Relaxed structures from a DFT study of these cases:
- a C dangling bond (backed by three C, a C on a Si site of the top layer) with added OH near the interface of SiO2 on the polar faces of 4H-SiC (model 4)
- a C dangling bond (backed by three C, a C on a Si site of the top layer) near the interface of SiO2 on the polar faces of 4H-SiC (model 4)

They can include metastable forms and reference structures, such as a clean host or a free molecule. Learned potentials proposed many of the starting structures, and made any amorphous part.

A periodic cell (C92H8O63Si118), relaxed in r2SCAN:
281
Lattice="11.0972 0 0 -0.4268 11.089 0 -0.2095 -0.4619 25.8273" pbc="T T T"
C 8.886 4.119 0.644
C 10.214 9.213 0.553
C 1.646 0.392 0.709
C 9.739 1.122 0.717
C 6.714 1.916 0.688
C 0.762 3.328 0.711
C 7.176 9.963 0.68
C 4.181 10.664 0.74
C 3.77 2.573 0.829
C 5.922 4.715 0.81
C 2.948 5.532 0.778
C -0.043 6.278 0.76
C 8.047 7.03 0.789
C 5.072 7.735 0.824
C 2.183 8.559 0.764
Si 6.316 0.151 1.255
Si 0.352 1.606 1.344
Si 8.452 2.371 1.298
Si 10.595 4.568 1.341
Si 1.681 6.786 1.304
Si 9.771 7.519 1.308
Si 0.805 9.746 1.309
Si 8.92 10.457 1.256
Si 3.35 0.84 1.375
Si 2.48 3.816 1.355
Si 7.629 5.303 1.372
Si 4.646 6.005 1.362
Si 6.772 8.237 1.379
Si 5.446 3.055 1.516
Si 3.843 8.97 1.513
C 6.351 0.127 3.195
C 0.365 1.598 3.234
C 8.473 2.349 3.212
C 10.604 4.557 3.236
C 1.664 6.789 3.219
C 9.767 7.523 3.217
C 0.797 9.724 3.214
C 8.914 10.46 3.181
C 3.356 0.845 3.265
C 5.479 3.059 3.349
C 2.492 3.812 3.255
C 7.627 5.293 3.263
C 4.658 6.017 3.264
C 6.778 8.256 3.264
C 3.812 8.985 3.347
Si 9.752 1.103 3.84
Si -0.051 6.291 3.847
Si 10.186 9.238 3.848
Si 7.204 9.985 3.846
Si 1.644 0.361 3.866
Si 6.782 1.832 3.885
Si 3.761 2.572 3.91
Si 0.785 3.324 3.869
Si 8.906 4.061 3.873
Si 5.927 4.798 3.911
Si 2.934 5.541 3.865
Si 8.064 7.024 3.872
Si 5.088 7.742 3.914
Si 2.078 8.497 3.882
Si 4.231 10.726 3.894
C 9.753 1.102 5.741
C -0.056 6.283 5.742
C 10.185 9.242 5.743
C 7.202 9.984 5.747
C 1.647 0.364 5.755
C 6.782 1.836 5.774
C 3.777 2.576 5.784
C 0.788 3.32 5.755
C 8.907 4.055 5.762
C 5.928 4.799 5.785
C 2.932 5.542 5.752
C 8.057 7.019 5.761
C 5.076 7.753 5.787
C 2.073 8.501 5.765
C 4.225 10.723 5.776
Si 8.057 0.609 6.404
Si 5.072 1.351 6.413
Si 2.067 2.094 6.396
Si 10.183 2.823 6.397
Si 7.207 3.563 6.41
Si 4.212 4.307 6.392
Si 1.221 5.046 6.376
Si 9.336 5.782 6.386
Si 6.35 6.523 6.41
Si 3.359 7.265 6.393
Si 0.365 8.008 6.386
Si 8.479 8.749 6.384
Si 5.502 9.486 6.406
Si 2.509 10.228 6.392
Si 10.608 10.966 6.383
C -0.06 -0.116 8.278
C 8.054 0.61 8.303
C 5.074 1.346 8.309
C 2.072 2.102 8.283
C 10.184 2.821 8.303
C 7.208 3.563 8.308
C 4.216 4.302 8.273
C 1.222 5.045 8.263
C 9.33 5.78 8.279
C 6.337 6.522 8.295
C 3.358 7.263 8.282
C 0.364 8.009 8.281
C 8.475 8.748 8.28
C 5.5 9.486 8.307
C 2.51 10.229 8.285
Si 1.654 0.38 8.896
Si 9.754 1.096 8.941
Si 6.779 1.842 8.943
Si 3.786 2.582 8.9
Si 0.792 3.334 8.92
Si 8.917 4.06 8.936
Si 5.916 4.792 8.915
Si 2.934 5.527 8.886
Si -0.057 6.271 8.889
Si 8.043 7.015 8.895
Si 5.06 7.761 8.923
Si 2.082 8.5 8.898
Si 10.18 9.252 8.898
Si 7.208 9.979 8.938
Si 4.214 10.71 8.94
C 1.66 0.393 10.768
C 9.747 1.092 10.849
C 6.779 1.844 10.841
C 3.79 2.576 10.772
C 0.791 3.341 10.819
C 8.921 4.064 10.842
C 5.909 4.785 10.799
C 2.937 5.513 10.754
C -0.052 6.27 10.762
C 8.036 7.013 10.764
C 5.056 7.763 10.819
C 2.081 8.496 10.777
C 10.185 9.257 10.778
C 7.208 9.98 10.842
C 4.212 10.704 10.849
Si 9.76 7.513 11.335
Si 3.364 0.88 11.434
Si 0.365 1.608 11.42
Si 5.469 3.059 11.45
Si 2.522 3.787 11.423
Si 7.611 5.287 11.421
Si 4.624 6.026 11.404
Si 1.665 6.749 11.361
Si 6.775 8.251 11.436
Si 0.809 9.756 11.368
Si 6.353 0.12 11.482
Si 8.484 2.346 11.495
Si 10.625 4.585 11.499
Si 3.761 8.975 11.487
Si 8.913 10.446 11.52
C 1.701 6.696 13.202
C 9.753 7.51 13.153
C 0.849 9.803 13.212
C 0.346 1.613 13.278
C 2.632 3.666 13.329
C 7.572 5.275 13.303
C 4.604 6.029 13.276
C 6.781 8.243 13.328
C 6.352 0.122 13.381
C 3.398 1.026 13.351
C 8.466 2.359 13.42
C 5.314 3.011 13.367
C 10.65 4.61 13.501
C 3.74 8.976 13.471
C 8.918 10.413 13.548
C 3.761 2.571 13.821
Si 8.102 7.013 13.829
Si 1.661 0.424 13.882
Si 5.817 4.774 13.908
Si 2.937 5.464 13.89
Si 0.005 6.478 13.943
Si 5.093 7.705 13.943
Si 1.903 8.425 13.941
Si 9.775 1.104 14.012
Si 6.735 1.862 14.012
Si 0.85 3.287 13.982
Si 8.866 4.114 14.03
Si 10.35 9.104 13.95
Si 4.194 10.755 13.967
Si 7.136 9.937 14.066
O 3.673 2.632 15.222
C 0.382 8.012 15.162
O 8.429 6.978 15.443
O 1.48 0.456 15.528
O 5.678 4.91 15.535
O 2.803 5.483 15.517
O 10.035 1.187 15.648
H 4.093 1.857 15.616
O 6.914 1.92 15.646
O 0.8 3.041 15.624
O 5.365 7.507 15.56
O 4.248 10.734 15.622
O 8.603 4.348 15.656
O 6.747 9.865 15.693
Si 0.445 1.546 16.187
H 0.384 8.066 16.244
Si 8.452 5.744 16.501
Si 5.61 6.209 16.521
Si 5.441 10.227 16.622
Si 2.892 5.5 17.127
Si 6.73 1.858 17.249
O 7.044 6.027 17.315
O 9.781 5.74 17.408
O 1.439 6.109 17.547
O 4.305 6.263 17.486
O 6.254 0.364 17.591
O 5.523 2.865 17.601
O 4.838 9.205 17.748
O 0.555 1.463 17.775
O 3.178 4.12 17.924
O 8.029 2.04 18.213
Si -0.029 6.211 18.244
O -0.366 7.766 18.582
Si 4.457 3.442 18.665
O 10.487 10.387 19.149
Si 0.232 0.879 19.24
Si 4.57 9.615 19.311
O 3.934 -0.264 19.472
O 3.748 2.286 19.496
O 0.039 5.241 19.561
Si -0.025 8.957 19.622
O 5.381 4.325 19.688
O 10.113 1.783 19.834
Si 8.495 1.977 19.783
O 1.578 9.01 19.75
O 5.962 9.97 19.993
O 1.583 0.938 20.133
Si 3.201 0.971 20.204
O 2.246 6.468 20.234
O 4.021 8.36 20.182
O 7.913 3.382 20.39
Si 2.521 8.023 20.62
O 7.934 0.761 20.714
Si 1.082 5.454 20.763
Si 6.431 3.893 20.86
O 8.262 9.283 20.938
O 10.582 8.492 21.098
Si 7.061 10.341 21.076
O 1.813 4.155 21.407
O 5.799 2.597 21.59
O 8.573 6.753 21.724
O 3.642 1.082 21.771
Si 9.156 8.262 21.801
O 6.54 5.14 21.881
O 0.394 6.176 22.04
O 2.141 8.217 22.201
Si 4.572 2.163 22.524
O 6.546 10.072 22.595
Si 7.49 6.108 22.75
Si 2.448 4.376 22.903
O 3.791 3.516 22.958
Si 1.39 7.028 23.03
O 2.617 5.958 23.301
O 6.636 7.38 23.376
O 9.185 8.565 23.408
Si 6.247 8.949 23.731
O 5.207 1.541 23.888
O 8.241 5.178 23.89
O 4.64 9.033 23.948
O 7.656 2.55 24.047
O 2.97 -0.344 24.143
O 1 1.437 24.109
O 10.123 3.256 24.092
O 1.474 3.934 24.089
O -0.022 10.066 24.075
O 0.333 7.473 24.175
Si 10.374 8.684 24.515
Si 8.654 3.733 24.578
Si 1.474 0.007 24.68
Si 0.475 2.85 24.692
Si 6.275 2.277 24.862
Si 3.467 9.627 24.876
O 7.039 9.47 25.05
O 5.745 3.838 25.218
O 2.455 8.329 25.201
H 9.536 0.671 25.445
H 2.775 5.08 25.515
H -0.255 5.799 25.492
H 7.799 6.568 25.525
H 3.626 2.124 25.562
H 4.803 7.278 25.559

A periodic cell (C92H8O63Si118), relaxed in r2SCAN:
281
Lattice="11.0972 0 0 -0.4268 11.089 0 -0.2095 -0.4619 25.8273" pbc="T T T"
C 8.884 4.118 0.644
C 10.211 9.213 0.553
C 1.645 0.391 0.708
C 9.737 1.121 0.717
C 6.711 1.915 0.686
C 0.761 3.327 0.709
C 7.175 9.961 0.683
C 4.18 10.663 0.739
C 3.768 2.572 0.827
C 5.92 4.713 0.809
C 2.945 5.531 0.776
C -0.045 6.277 0.759
C 8.044 7.03 0.788
C 5.07 7.734 0.824
C 2.181 8.558 0.762
Si 6.314 0.15 1.254
Si 0.35 1.605 1.342
Si 8.45 2.369 1.296
Si 10.593 4.567 1.339
Si 1.679 6.785 1.302
Si 9.768 7.518 1.306
Si 0.803 9.745 1.308
Si 8.919 10.457 1.256
Si 3.348 0.839 1.373
Si 2.478 3.815 1.353
Si 7.627 5.302 1.371
Si 4.644 6.004 1.361
Si 6.769 8.236 1.381
Si 5.444 3.054 1.514
Si 3.841 8.969 1.512
C 6.349 0.127 3.195
C 0.363 1.597 3.232
C 8.47 2.348 3.211
C 10.602 4.556 3.234
C 1.661 6.788 3.218
C 9.764 7.523 3.216
C 0.795 9.724 3.213
C 8.911 10.46 3.181
C 3.354 0.844 3.264
C 5.476 3.058 3.348
C 2.49 3.811 3.253
C 7.624 5.293 3.261
C 4.655 6.016 3.263
C 6.775 8.255 3.265
C 3.809 8.984 3.346
Si 9.749 1.103 3.839
Si -0.054 6.29 3.845
Si 10.183 9.237 3.847
Si 7.202 9.984 3.846
Si 1.641 0.361 3.864
Si 6.779 1.831 3.884
Si 3.759 2.572 3.909
Si 0.782 3.323 3.867
Si 8.903 4.06 3.872
Si 5.925 4.797 3.909
Si 2.931 5.54 3.863
Si 8.061 7.023 3.871
Si 5.085 7.741 3.913
Si 2.075 8.497 3.881
Si 4.228 10.725 3.893
C 9.75 1.102 5.74
C -0.059 6.282 5.74
C 10.181 9.241 5.742
C 7.199 9.984 5.746
C 1.644 0.364 5.753
C 6.778 1.836 5.773
C 3.773 2.576 5.782
C 0.784 3.32 5.753
C 8.904 4.055 5.761
C 5.924 4.798 5.784
C 2.928 5.541 5.751
C 8.054 7.019 5.761
C 5.073 7.753 5.786
C 2.07 8.501 5.763
C 4.222 10.723 5.775
Si 8.053 0.608 6.403
Si 5.069 1.35 6.412
Si 2.064 2.093 6.393
Si 10.18 2.823 6.395
Si 7.203 3.562 6.409
Si 4.209 4.307 6.39
Si 1.218 5.046 6.374
Si 9.332 5.782 6.384
Si 6.347 6.522 6.409
Si 3.356 7.265 6.391
Si 0.361 8.008 6.384
Si 8.475 8.749 6.383
Si 5.498 9.486 6.405
Si 2.506 10.228 6.39
Si 10.604 10.966 6.381
C -0.064 -0.117 8.276
C 8.05 0.61 8.302
C 5.07 1.346 8.307
C 2.068 2.102 8.28
C 10.18 2.821 8.301
C 7.204 3.563 8.307
C 4.212 4.302 8.271
C 1.218 5.045 8.262
C 9.326 5.781 8.278
C 6.334 6.522 8.293
C 3.355 7.263 8.279
C 0.359 8.008 8.279
C 8.469 8.748 8.279
C 5.495 9.487 8.306
C 2.506 10.229 8.282
Si 1.65 0.38 8.893
Si 9.749 1.096 8.939
Si 6.775 1.841 8.942
Si 3.782 2.581 8.897
Si 0.789 3.334 8.917
Si 8.913 4.06 8.935
Si 5.913 4.792 8.912
Si 2.93 5.527 8.883
Si -0.061 6.27 8.887
Si 8.039 7.016 8.895
Si 5.057 7.762 8.921
Si 2.077 8.499 8.894
Si 10.175 9.252 8.896
Si 7.203 9.979 8.939
Si 4.21 10.71 8.939
C 1.655 0.392 10.764
C 9.741 1.093 10.847
C 6.774 1.844 10.841
C 3.785 2.575 10.77
C 0.788 3.341 10.816
C 8.917 4.065 10.84
C 5.905 4.786 10.797
C 2.934 5.513 10.752
C -0.057 6.269 10.761
C 8.032 7.015 10.764
C 5.052 7.764 10.816
C 2.076 8.495 10.771
C 10.178 9.257 10.776
C 7.202 9.982 10.844
C 4.207 10.705 10.847
Si 9.756 7.513 11.334
Si 3.359 0.879 11.435
Si 0.36 1.606 11.413
Si 5.464 3.06 11.444
Si 2.52 3.788 11.418
Si 7.607 5.289 11.42
Si 4.621 6.028 11.401
Si 1.661 6.75 11.357
Si 6.77 8.254 11.438
Si 0.804 9.754 11.36
Si 6.345 0.121 11.489
Si 8.477 2.347 11.493
Si 10.621 4.583 11.496
Si 3.755 8.975 11.483
Si 8.908 10.447 11.52
C 1.695 6.697 13.198
C 9.75 7.51 13.152
C 0.843 9.8 13.203
C 0.343 1.611 13.272
C 2.632 3.672 13.325
C 7.569 5.277 13.301
C 4.602 6.033 13.273
C 6.777 8.248 13.331
C 6.341 0.124 13.392
C 3.393 1.028 13.353
C 8.455 2.362 13.415
C 5.31 3.015 13.358
C 10.649 4.606 13.51
C 3.732 8.975 13.453
C 8.915 10.418 13.553
C 3.79 2.583 13.818
Si 8.097 7.017 13.828
Si 1.659 0.416 13.868
Si 5.814 4.78 13.906
Si 2.934 5.47 13.883
Si 0.003 6.48 13.944
Si 5.085 7.713 13.94
Si 1.902 8.427 13.933
Si 10.347 9.105 13.948
Si 9.767 1.114 14.002
Si 6.723 1.862 14.024
Si 0.856 3.282 13.958
Si 8.859 4.114 14.031
Si 4.18 10.753 13.983
Si 7.131 9.943 14.078
O 3.883 2.609 15.218
C 0.383 8.016 15.159
O 8.428 6.983 15.441
O 1.471 0.429 15.52
O 5.687 4.928 15.532
O 2.803 5.47 15.514
O 10.035 1.234 15.638
O 6.943 1.926 15.648
H 2.998 2.598 15.606
O 0.922 2.997 15.611
O 5.356 7.519 15.559
O 4.221 10.621 15.62
O 8.606 4.355 15.657
O 6.758 9.877 15.709
Si 0.448 1.524 16.181
H 0.387 8.073 16.241
Si 8.452 5.752 16.502
Si 5.614 6.223 16.52
Si 5.428 10.21 16.625
Si 2.898 5.509 17.123
Si 6.72 1.855 17.243
O 7.047 6.042 17.317
O 9.785 5.748 17.405
O 1.444 6.111 17.546
O 4.307 6.271 17.486
O 6.183 0.381 17.573
O 5.59 2.928 17.633
O 0.557 1.459 17.767
O 4.872 9.184 17.775
O 3.191 4.109 17.887
O 8.035 1.975 18.205
Si -0.026 6.22 18.243
O -0.359 7.775 18.581
Si 4.471 3.454 18.66
Si 0.233 0.886 19.24
O 10.492 10.394 19.154
Si 4.578 9.62 19.322
O 3.923 -0.272 19.464
O 3.762 2.277 19.463
O 0.045 5.249 19.559
Si -0.02 8.962 19.626
O 5.341 4.351 19.718
O 10.117 1.796 19.825
Si 8.493 1.969 19.774
O 1.582 9.013 19.759
O 5.955 10.013 20.013
O 1.587 0.954 20.124
Si 3.207 0.975 20.189
O 2.252 6.475 20.236
O 4.03 8.368 20.203
O 7.892 3.382 20.35
Si 2.528 8.028 20.629
O 7.961 0.768 20.741
Si 1.087 5.461 20.762
Si 6.422 3.898 20.854
O 8.251 9.275 20.936
O 10.58 8.497 21.098
Si 7.067 10.351 21.09
O 1.816 4.16 21.403
O 5.802 2.599 21.588
O 8.58 6.751 21.727
O 3.644 1.09 21.757
Si 9.153 8.263 21.8
O 6.551 5.136 21.883
O 0.396 6.181 22.039
O 2.142 8.22 22.208
Si 4.573 2.165 22.519
O 6.556 10.076 22.608
Si 7.495 6.106 22.752
Si 2.448 4.377 22.902
O 3.79 3.514 22.959
Si 1.39 7.029 23.034
O 2.617 5.958 23.303
O 6.639 7.378 23.376
O 9.183 8.568 23.407
Si 6.25 8.946 23.735
O 5.205 1.541 23.884
O 8.245 5.177 23.893
O 4.642 9.031 23.949
O 7.653 2.55 24.046
O 2.971 -0.346 24.14
O 1.005 1.437 24.107
O 10.121 3.248 24.091
O 1.468 3.936 24.084
O -0.022 10.066 24.074
O 0.329 7.472 24.177
Si 10.372 8.685 24.515
Si 8.654 3.73 24.578
Si 1.475 0.006 24.678
Si 0.475 2.848 24.69
Si 6.272 2.276 24.859
Si 3.468 9.625 24.874
O 7.042 9.464 25.055
O 5.742 3.837 25.217
O 2.454 8.328 25.2
H 9.533 0.669 25.444
H 2.773 5.079 25.513
H -0.258 5.798 25.491
H 7.795 6.568 25.525
H 3.624 2.122 25.561
H 4.802 7.278 25.558

A periodic cell (C92H8O63Si118), relaxed in r2SCAN:
281
Lattice="11.0972 0 0 -0.4268 11.089 0 -0.2095 -0.4619 25.8273" pbc="T T T"
C 8.886 4.116 0.644
C 10.215 9.211 0.554
C 1.647 0.389 0.709
C 9.74 1.119 0.718
C 6.715 1.913 0.688
C 0.764 3.325 0.71
C 7.178 9.959 0.685
C 4.182 10.662 0.741
C 3.771 2.571 0.828
C 5.923 4.712 0.81
C 2.949 5.53 0.777
C -0.042 6.275 0.76
C 8.048 7.028 0.789
C 5.073 7.732 0.825
C 2.185 8.556 0.764
Si 6.317 0.148 1.256
Si 0.353 1.604 1.344
Si 8.453 2.368 1.298
Si 10.596 4.565 1.341
Si 1.682 6.784 1.304
Si 9.772 7.516 1.308
Si 0.806 9.743 1.31
Si 8.922 10.455 1.258
Si 3.351 0.838 1.375
Si 2.481 3.813 1.355
Si 7.63 5.3 1.372
Si 4.647 6.003 1.362
Si 6.773 8.234 1.382
Si 5.447 3.053 1.516
Si 3.844 8.967 1.513
C 6.353 0.125 3.196
C 0.367 1.596 3.234
C 8.474 2.346 3.212
C 10.606 4.555 3.236
C 1.665 6.787 3.219
C 9.768 7.521 3.217
C 0.798 9.722 3.214
C 8.915 10.459 3.183
C 3.358 0.843 3.265
C 5.48 3.057 3.349
C 2.493 3.81 3.255
C 7.628 5.291 3.262
C 4.659 6.014 3.264
C 6.779 8.253 3.266
C 3.813 8.983 3.347
Si 9.754 1.101 3.841
Si -0.05 6.288 3.847
Si 10.187 9.236 3.849
Si 7.206 9.983 3.847
Si 1.645 0.359 3.866
Si 6.783 1.83 3.885
Si 3.762 2.571 3.91
Si 0.786 3.322 3.869
Si 8.907 4.059 3.873
Si 5.929 4.796 3.91
Si 2.935 5.539 3.864
Si 8.066 7.022 3.873
Si 5.089 7.74 3.914
Si 2.079 8.495 3.882
Si 4.232 10.724 3.894
C 9.755 1.101 5.742
C -0.055 6.281 5.742
C 10.186 9.241 5.743
C 7.204 9.983 5.747
C 1.649 0.363 5.755
C 6.784 1.835 5.774
C 3.778 2.575 5.784
C 0.789 3.318 5.754
C 8.909 4.054 5.762
C 5.929 4.797 5.785
C 2.933 5.54 5.752
C 8.059 7.018 5.762
C 5.078 7.752 5.787
C 2.075 8.5 5.764
C 4.226 10.722 5.776
Si 8.059 0.607 6.404
Si 5.074 1.349 6.413
Si 2.069 2.092 6.395
Si 10.185 2.822 6.397
Si 7.209 3.561 6.41
Si 4.213 4.306 6.391
Si 1.223 5.045 6.376
Si 9.337 5.781 6.386
Si 6.352 6.521 6.409
Si 3.361 7.264 6.393
Si 0.366 8.007 6.386
Si 8.48 8.748 6.384
Si 5.503 9.485 6.406
Si 2.511 10.227 6.392
Si 10.61 10.965 6.383
C -0.058 -0.117 8.278
C 8.056 0.609 8.304
C 5.075 1.346 8.308
C 2.074 2.102 8.282
C 10.186 2.821 8.303
C 7.21 3.562 8.308
C 4.218 4.301 8.272
C 1.224 5.044 8.263
C 9.331 5.78 8.279
C 6.34 6.522 8.294
C 3.36 7.263 8.28
C 0.365 8.008 8.28
C 8.476 8.747 8.28
C 5.502 9.486 8.307
C 2.512 10.229 8.284
Si 1.656 0.379 8.896
Si 9.756 1.095 8.942
Si 6.781 1.84 8.944
Si 3.788 2.582 8.899
Si 0.795 3.333 8.92
Si 8.919 4.059 8.937
Si 5.919 4.792 8.912
Si 2.935 5.526 8.884
Si -0.055 6.27 8.889
Si 8.045 7.015 8.895
Si 5.063 7.761 8.921
Si 2.083 8.499 8.896
Si 10.182 9.251 8.898
Si 7.21 9.979 8.94
Si 4.216 10.71 8.94
C 1.662 0.392 10.766
C 9.749 1.092 10.85
C 6.781 1.842 10.842
C 3.792 2.576 10.771
C 0.794 3.34 10.819
C 8.923 4.064 10.843
C 5.911 4.786 10.796
C 2.938 5.512 10.752
C -0.051 6.27 10.762
C 8.038 7.014 10.765
C 5.059 7.764 10.815
C 2.082 8.495 10.773
C 10.186 9.257 10.778
C 7.21 9.981 10.845
C 4.214 10.704 10.848
Si 9.763 7.513 11.336
Si 3.367 0.879 11.434
Si 0.368 1.607 11.42
Si 5.472 3.059 11.442
Si 2.525 3.786 11.426
Si 7.613 5.289 11.42
Si 4.625 6.027 11.396
Si 1.667 6.749 11.358
Si 6.777 8.253 11.436
Si 0.812 9.755 11.365
Si 6.352 0.119 11.49
Si 8.486 2.344 11.495
Si 10.629 4.583 11.5
Si 3.761 8.975 11.483
Si 8.915 10.447 11.523
C 1.701 6.697 13.201
C 9.756 7.511 13.155
C 0.853 9.804 13.208
C 3.405 1.027 13.35
C 0.352 1.613 13.277
C 2.639 3.666 13.333
C 7.574 5.277 13.306
C 4.604 6.031 13.268
C 6.783 8.245 13.329
C 6.35 0.121 13.394
C 8.467 2.357 13.418
C 5.323 3.011 13.356
C 10.654 4.608 13.505
C 3.74 8.973 13.454
C 8.923 10.415 13.553
C 3.799 2.55 13.82
Si 8.105 7.018 13.831
Si 1.668 0.424 13.883
Si 5.82 4.779 13.887
Si 2.935 5.464 13.88
Si 0.007 6.478 13.944
Si 5.091 7.709 13.932
Si 1.908 8.427 13.935
Si 10.356 9.107 13.95
Si 9.781 1.108 14.014
Si 6.736 1.858 14.019
Si 0.862 3.284 13.979
Si 8.87 4.11 14.027
Si 4.189 10.75 13.987
Si 7.14 9.938 14.078
O 3.799 2.446 15.22
C 0.388 8.014 15.161
O 8.43 6.977 15.445
O 1.468 0.434 15.525
O 5.618 4.878 15.526
O 2.813 5.448 15.516
O 5.369 7.49 15.548
O 10.041 1.208 15.649
O 6.932 1.931 15.648
O 0.839 3.032 15.622
H 4.26 3.203 15.607
O 4.235 10.607 15.622
O 8.603 4.345 15.652
O 6.767 9.862 15.708
Si 0.459 1.541 16.186
H 0.391 8.073 16.243
Si 8.449 5.738 16.496
Si 5.593 6.196 16.511
Si 5.44 10.197 16.625
Si 2.88 5.504 17.128
Si 6.711 1.848 17.243
O 7.027 5.999 17.292
O 9.767 5.739 17.417
O 1.428 6.105 17.54
O 4.293 6.269 17.481
O 6.21 0.363 17.575
O 5.528 2.891 17.592
O 0.564 1.462 17.773
O 4.878 9.175 17.775
O 3.187 4.113 17.903
O 8.005 2.012 18.22
Si -0.039 6.212 18.246
O -0.368 7.768 18.582
Si 4.458 3.439 18.669
Si 0.233 0.88 19.237
O 10.487 10.388 19.15
Si 4.577 9.613 19.321
O 3.927 -0.274 19.463
O 3.75 2.279 19.491
O 0.039 5.242 19.562
Si -0.025 8.957 19.623
O 5.372 4.325 19.696
O 10.112 1.787 19.821
Si 8.491 1.972 19.783
O 1.578 9.006 19.753
O 5.952 10 20.017
O 1.582 0.938 20.134
Si 3.201 0.963 20.198
O 2.247 6.468 20.233
O 4.025 8.361 20.198
O 7.909 3.382 20.383
Si 2.522 8.022 20.625
O 7.953 0.763 20.736
Si 1.082 5.455 20.763
Si 6.43 3.89 20.861
O 8.253 9.274 20.939
O 10.579 8.492 21.097
Si 7.066 10.346 21.091
O 1.812 4.154 21.404
O 5.8 2.593 21.589
O 8.575 6.748 21.725
O 3.646 1.074 21.765
Si 9.153 8.259 21.801
O 6.541 5.136 21.883
O 0.394 6.176 22.04
O 2.14 8.214 22.204
Si 4.572 2.156 22.521
O 6.557 10.075 22.61
Si 7.491 6.104 22.752
Si 2.447 4.372 22.901
O 3.788 3.508 22.954
Si 1.39 7.025 23.033
O 2.618 5.954 23.299
O 6.638 7.376 23.377
O 9.186 8.562 23.408
Si 6.25 8.944 23.737
O 5.207 1.537 23.887
O 8.242 5.174 23.891
O 4.643 9.03 23.95
O 7.655 2.547 24.047
O 2.971 -0.347 24.142
O 1.003 1.434 24.108
O 10.123 3.249 24.092
O 1.472 3.932 24.086
O -0.02 10.062 24.075
O 0.332 7.469 24.178
Si 10.375 8.681 24.516
Si 8.655 3.729 24.578
Si 1.475 0.004 24.68
Si 0.476 2.846 24.692
Si 6.274 2.273 24.861
Si 3.469 9.624 24.876
O 7.043 9.461 25.056
O 5.744 3.834 25.218
O 2.457 8.326 25.201
H 9.536 0.667 25.445
H 2.776 5.077 25.514
H -0.255 5.796 25.493
H 7.799 6.567 25.526
H 3.627 2.121 25.562
H 4.805 7.276 25.56
